Relaxed crystal structures

FePO4 (Cmcm), relaxed in r2SCAN+U:
{"group": "Cmcm", "cell": {"a": 5.233, "b": 7.805, "c": 6.363}, "sites": [["Fe", "4a", 0, 0, 0], ["P", "4c", 0, 0.3491, 0.25], ["O", "8f", 0, 0.2423, 0.0511], ["O", "8g", 0.2432, 0.4659, 0.25]]}
